Relaxed structures: Tl(0001) on Al2O3(100) (β-gallia structure)

The metal film is strained to fit the substrate, and the learned potential PET-MAD placed it. DFT then relaxed the substrate's upper half and the film's two nearest planes, with the rest of the film rigid.

The interface (48 Al, 72 O and 40 Tl atoms), relaxed in r2SCAN+rVV10:
160
Lattice="5.8096 0 0 0 16.8341 0 0 0 32.5326" pbc="T T F"
O 0 0.238 5.529
O 2.905 0.238 5.529
O 0 2.686 5.5
O 2.905 2.686 5.5
O 0 5.85 5.529
O 2.905 5.85 5.529
O 0 8.297 5.5
O 2.905 8.297 5.5
O 0 11.461 5.529
O 2.905 11.461 5.529
O 0 13.909 5.5
O 2.905 13.909 5.5
Al 1.452 1.467 5.748
Al 4.357 1.467 5.748
Al 1.452 7.078 5.748
Al 4.357 7.078 5.748
Al 1.452 12.69 5.748
Al 4.357 12.69 5.748
Al 0 4.261 6.349
Al 2.905 4.261 6.349
Al 0 9.873 6.349
Al 2.905 9.873 6.349
Al 0 15.484 6.349
Al 2.905 15.484 6.349
O 1.452 4.24 7.364
O 4.357 4.24 7.364
O 1.452 9.852 7.364
O 4.357 9.852 7.364
O 1.452 15.463 7.364
O 4.357 15.463 7.364
O 1.452 1.496 7.562
O 4.357 1.496 7.562
O 1.452 7.108 7.562
O 4.357 7.108 7.562
O 1.452 12.719 7.562
O 4.357 12.719 7.562
Al 0 1.459 8.522
Al 2.905 1.459 8.522
Al 0 7.07 8.522
Al 2.905 7.07 8.522
Al 0 12.681 8.522
Al 2.905 12.681 8.522
Al 1.452 4.338 9.262
Al 4.357 4.338 9.262
O 0 5.516 9.298
O 2.905 5.516 9.298
Al 1.452 9.95 9.262
Al 4.357 9.95 9.262
O 0 11.127 9.298
O 2.905 11.127 9.298
Al 1.452 15.561 9.262
Al 4.357 15.561 9.262
O 0 16.738 9.298
O 2.905 16.738 9.298
O 0 2.982 9.437
O 2.905 2.982 9.437
O 0 8.594 9.437
O 2.905 8.594 9.437
O 0 14.205 9.437
O 2.905 14.205 9.437
O 1.45 4.165 11.197
O 4.356 4.165 11.196
O 1.451 9.776 11.196
O 4.355 9.777 11.196
O 1.451 15.388 11.196
O 4.355 15.388 11.197
O 1.449 1.653 11.316
O 4.354 1.653 11.316
O 1.449 7.264 11.316
O 4.354 7.264 11.315
O 1.45 12.876 11.315
O 4.354 12.876 11.316
Al 2.902 2.823 11.383
Al 5.806 2.823 11.384
Al 2.902 8.434 11.383
Al 5.806 8.434 11.383
Al 2.902 14.046 11.384
Al 5.807 14.046 11.384
Al 1.449 0.094 12.096
Al 4.354 0.094 12.096
Al 1.448 5.705 12.096
Al 4.354 5.705 12.094
Al 1.45 11.316 12.095
Al 4.354 11.316 12.096
O 2.901 0.059 13.066
O 5.807 0.059 13.066
O 2.902 5.67 13.064
O 5.805 5.67 13.066
O 2.901 11.281 13.066
O 5.807 11.281 13.065
O 2.9 2.92 13.273
O 5.803 2.92 13.273
O 2.9 8.531 13.273
O 5.803 8.531 13.273
O 2.898 14.143 13.272
O 5.805 14.143 13.272
Al 1.446 2.903 14.279
Al 4.351 2.901 14.281
Al 1.446 8.513 14.278
Al 4.351 8.514 14.281
Al 1.447 14.125 14.281
Al 4.352 14.125 14.278
Al 2.9 0.087 14.891
Al 5.802 0.088 14.889
Al 2.895 5.699 14.886
Al 5.806 5.699 14.89
Al 2.901 11.31 14.89
Al 5.802 11.309 14.888
O 1.446 1.319 15.103
O 4.352 1.315 15.101
O 1.446 4.476 15.125
O 4.349 4.476 15.13
O 1.447 6.928 15.098
O 4.35 6.928 15.104
O 1.446 10.085 15.129
O 4.352 10.088 15.126
O 1.447 12.538 15.1
O 4.352 12.54 15.1
O 1.446 15.7 15.128
O 4.351 15.697 15.127
Tl 1.111 2.37 18.219
Tl 1.107 9.122 18.217
Tl 4.001 14.169 18.215
Tl 4.019 4.062 18.256
Tl 4.016 7.428 18.271
Tl 1.103 12.493 18.321
Tl 1.105 15.834 18.341
Tl 4.015 0.714 18.378
Tl 1.112 5.746 18.391
Tl 4.011 10.785 18.374
Tl 0.397 0.699 21.235
Tl 3.287 2.386 21.233
Tl 0.389 4.05 21.231
Tl 3.303 5.744 21.229
Tl 0.39 7.438 21.237
Tl 3.289 9.102 21.235
Tl 0.395 10.79 21.227
Tl 3.295 12.486 21.234
Tl 0.38 14.158 21.233
Tl 3.299 15.838 21.235
Tl 4.069 0.689 24.022
Tl 1.164 2.372 24.022
Tl 4.069 4.056 24.022
Tl 1.164 5.739 24.022
Tl 4.069 7.423 24.022
Tl 1.164 9.106 24.022
Tl 4.069 10.79 24.022
Tl 1.164 12.473 24.022
Tl 4.069 14.156 24.022
Tl 1.164 15.84 24.022
Tl 0.196 0.689 26.78
Tl 3.1 2.372 26.78
Tl 0.196 4.056 26.78
Tl 3.1 5.739 26.78
Tl 0.196 7.423 26.78
Tl 3.1 9.106 26.78
Tl 0.196 10.79 26.78
Tl 3.1 12.473 26.78
Tl 0.196 14.156 26.78
Tl 3.1 15.84 26.78

The strained film alone (40 Tl atoms), relaxed in r2SCAN+rVV10:
40
Lattice="5.8096 0 0 0 16.8341 0 0 0 32.5326" pbc="T T F"
Tl 1.111 2.37 18.219
Tl 1.107 9.122 18.217
Tl 4.001 14.169 18.215
Tl 4.019 4.062 18.256
Tl 4.016 7.428 18.271
Tl 1.103 12.493 18.321
Tl 1.105 15.834 18.341
Tl 4.015 0.714 18.378
Tl 1.112 5.746 18.391
Tl 4.011 10.785 18.374
Tl 0.397 0.699 21.235
Tl 3.287 2.386 21.233
Tl 0.389 4.05 21.231
Tl 3.303 5.744 21.229
Tl 0.39 7.438 21.237
Tl 3.289 9.102 21.235
Tl 0.395 10.79 21.227
Tl 3.295 12.486 21.234
Tl 0.38 14.158 21.233
Tl 3.299 15.838 21.235
Tl 4.069 0.689 24.022
Tl 1.164 2.372 24.022
Tl 4.069 4.056 24.022
Tl 1.164 5.739 24.022
Tl 4.069 7.423 24.022
Tl 1.164 9.106 24.022
Tl 4.069 10.79 24.022
Tl 1.164 12.473 24.022
Tl 4.069 14.156 24.022
Tl 1.164 15.84 24.022
Tl 0.196 0.689 26.78
Tl 3.1 2.372 26.78
Tl 0.196 4.056 26.78
Tl 3.1 5.739 26.78
Tl 0.196 7.423 26.78
Tl 3.1 9.106 26.78
Tl 0.196 10.79 26.78
Tl 3.1 12.473 26.78
Tl 0.196 14.156 26.78
Tl 3.1 15.84 26.78

The substrate's slab alone (48 Al and 72 O atoms), relaxed in r2SCAN+rVV10:
120
Lattice="5.8096 0 0 0 16.8341 0 0 0 32.5326" pbc="T T F"
O 0 0.238 5.529
O 2.905 0.238 5.529
O 0 2.686 5.5
O 2.905 2.686 5.5
O 0 5.85 5.529
O 2.905 5.85 5.529
O 0 8.297 5.5
O 2.905 8.297 5.5
O 0 11.461 5.529
O 2.905 11.461 5.529
O 0 13.909 5.5
O 2.905 13.909 5.5
Al 1.452 1.467 5.748
Al 4.357 1.467 5.748
Al 1.452 7.078 5.748
Al 4.357 7.078 5.748
Al 1.452 12.69 5.748
Al 4.357 12.69 5.748
Al 0 4.261 6.349
Al 2.905 4.261 6.349
Al 0 9.873 6.349
Al 2.905 9.873 6.349
Al 0 15.484 6.349
Al 2.905 15.484 6.349
O 1.452 4.24 7.364
O 4.357 4.24 7.364
O 1.452 9.852 7.364
O 4.357 9.852 7.364
O 1.452 15.463 7.364
O 4.357 15.463 7.364
O 1.452 1.496 7.563
O 4.357 1.496 7.563
O 1.452 7.108 7.563
O 4.357 7.108 7.563
O 1.452 12.719 7.563
O 4.357 12.719 7.563
Al 0 1.459 8.522
Al 2.905 1.459 8.522
Al 0 7.07 8.522
Al 2.905 7.07 8.522
Al 0 12.681 8.522
Al 2.905 12.681 8.522
Al 1.452 4.338 9.262
Al 4.357 4.338 9.262
O 0 5.516 9.298
O 2.905 5.516 9.298
Al 1.452 9.95 9.262
Al 4.357 9.95 9.262
O 0 11.127 9.298
O 2.905 11.127 9.298
Al 1.452 15.561 9.262
Al 4.357 15.561 9.262
O 0 16.738 9.298
O 2.905 16.738 9.298
O 0 2.982 9.437
O 2.905 2.982 9.437
O 0 8.594 9.437
O 2.905 8.594 9.437
O 0 14.205 9.437
O 2.905 14.205 9.437
O 1.452 4.164 11.191
O 4.357 4.164 11.191
O 1.452 9.776 11.191
O 4.357 9.776 11.191
O 1.452 15.387 11.191
O 4.357 15.387 11.191
O 1.452 1.654 11.305
O 4.357 1.654 11.305
O 1.452 7.266 11.305
O 4.357 7.266 11.305
O 1.452 12.877 11.305
O 4.357 12.877 11.305
Al 2.904 2.824 11.384
Al 5.809 2.824 11.384
Al 2.904 8.435 11.384
Al 5.809 8.435 11.384
Al 2.904 14.047 11.384
Al 5.809 14.047 11.384
Al 1.453 0.095 12.082
Al 4.358 0.095 12.082
Al 1.453 5.706 12.082
Al 4.358 5.706 12.082
Al 1.453 11.318 12.082
Al 4.358 11.318 12.082
O 0 0.058 13.048
O 2.905 0.058 13.048
O 0 5.669 13.048
O 2.905 5.669 13.048
O 0 11.28 13.048
O 2.905 11.28 13.048
O -0.001 2.916 13.268
O 2.904 2.916 13.268
O -0.001 8.527 13.268
O 2.904 8.527 13.268
O -0.001 14.138 13.268
O 2.904 14.138 13.268
Al 1.452 2.897 14.28
Al 4.357 2.897 14.28
Al 1.452 8.509 14.28
Al 4.357 8.509 14.28
Al 1.452 14.12 14.28
Al 4.357 14.12 14.28
Al 0 0.081 14.865
Al 2.905 0.081 14.865
Al 0 5.693 14.865
Al 2.905 5.693 14.865
Al 0 11.304 14.865
Al 2.905 11.304 14.865
O 1.452 1.308 15.093
O 4.357 1.308 15.093
O 1.452 4.475 15.118
O 4.357 4.475 15.118
O 1.452 6.919 15.093
O 4.357 6.919 15.093
O 1.452 10.086 15.118
O 4.357 10.086 15.118
O 1.452 12.531 15.093
O 4.357 12.531 15.093
O 1.452 15.697 15.118
O 4.357 15.697 15.118

The strained film alone (40 Tl atoms), relaxed in r2SCAN+rVV10:
40
Lattice="5.8096 0 0 0 16.8341 0 0 0 32.5326" pbc="T T F"
Tl 3.951 0.7 17.223
Tl 1.046 2.383 17.223
Tl 3.951 4.067 17.223
Tl 1.046 5.75 17.223
Tl 3.951 7.434 17.223
Tl 1.046 9.117 17.223
Tl 3.951 10.8 17.223
Tl 1.046 12.484 17.223
Tl 3.951 14.167 17.223
Tl 1.046 15.851 17.223
Tl 0.309 0.698 20.122
Tl 3.214 2.381 20.122
Tl 0.309 4.064 20.122
Tl 3.214 5.748 20.122
Tl 0.309 7.431 20.122
Tl 3.214 9.115 20.122
Tl 0.309 10.798 20.122
Tl 3.214 12.481 20.122
Tl 0.309 14.165 20.122
Tl 3.214 15.848 20.122
Tl 4.046 0.698 22.913
Tl 1.142 2.381 22.913
Tl 4.046 4.065 22.913
Tl 1.142 5.748 22.913
Tl 4.046 7.432 22.913
Tl 1.142 9.115 22.913
Tl 4.046 10.798 22.913
Tl 1.142 12.482 22.913
Tl 4.046 14.165 22.913
Tl 1.142 15.849 22.913
Tl 0.173 0.698 25.671
Tl 3.078 2.381 25.671
Tl 0.173 4.065 25.671
Tl 3.078 5.748 25.671
Tl 0.173 7.432 25.671
Tl 3.078 9.115 25.671
Tl 0.173 10.798 25.671
Tl 3.078 12.482 25.671
Tl 0.173 14.165 25.671
Tl 3.078 15.849 25.671
